Relaxed surfaces of Ti3C2Sb (P63/mmc)

Miller indices refer to the conventional cell with roughly a = 3.1 Å, c = 18.0 Å. A slab's termination, or an adsorbate's site, needn't be the most stable one. Unless it was free, the lattice is the bulk crystal's, which may come from another functional.

A (0001) slab with Sb beyond the crystal's formula (C4Sb3Ti6), relaxed in r2SCAN:
13
Lattice="3.1749 0 0 -1.5874 2.7495 0 0 0 32.9208" pbc="T T F"
Sb 0 0 7.264
Ti 0 1.833 9.595
C 1.587 0.917 10.64
Ti 0 0 11.923
C 0 1.833 13.184
Ti 1.587 0.917 14.238
Sb 0 0 16.46
Ti 1.587 0.917 18.683
C 0 1.833 19.737
Ti 0 0 20.997
C 1.587 0.917 22.281
Ti 0 1.833 23.326
Sb 0 0 25.657

A (0001) slab with Sb4Ti2 beyond the crystal's formula (C8Sb8Ti14), relaxed in r2SCAN:
30
Lattice="3.1749 0 0 0 5.499 0 0 0 42.0312" pbc="T T F"
Sb 1.587 0.976 9.68
Sb 0 3.726 9.68
Ti 0 0.063 12.013
Ti 1.587 2.812 12.013
C 0 1.895 13.118
C 1.587 4.645 13.118
Ti 1.587 0.979 14.235
Ti 0 3.729 14.235
Sb 0 0.063 16.463
Sb 1.587 2.813 16.463
Ti 1.587 0.978 18.697
Ti 0 3.727 18.697
C 0 1.895 19.738
C 1.587 4.645 19.738
Ti 0 0.062 21.009
Ti 1.587 2.812 21.009
C 1.587 0.979 22.281
C 0 3.728 22.281
Ti 0 1.896 23.32
Ti 1.587 4.645 23.32
Sb 0 0.061 25.562
Sb 1.587 2.81 25.562
Ti 0 1.893 27.801
Ti 1.587 4.643 27.801
C 1.587 0.976 28.888
C 0 3.726 28.888
Ti 0 0.059 30.025
Ti 1.587 2.809 30.025
Sb 1.587 0.971 32.403
Sb 0 3.721 32.403
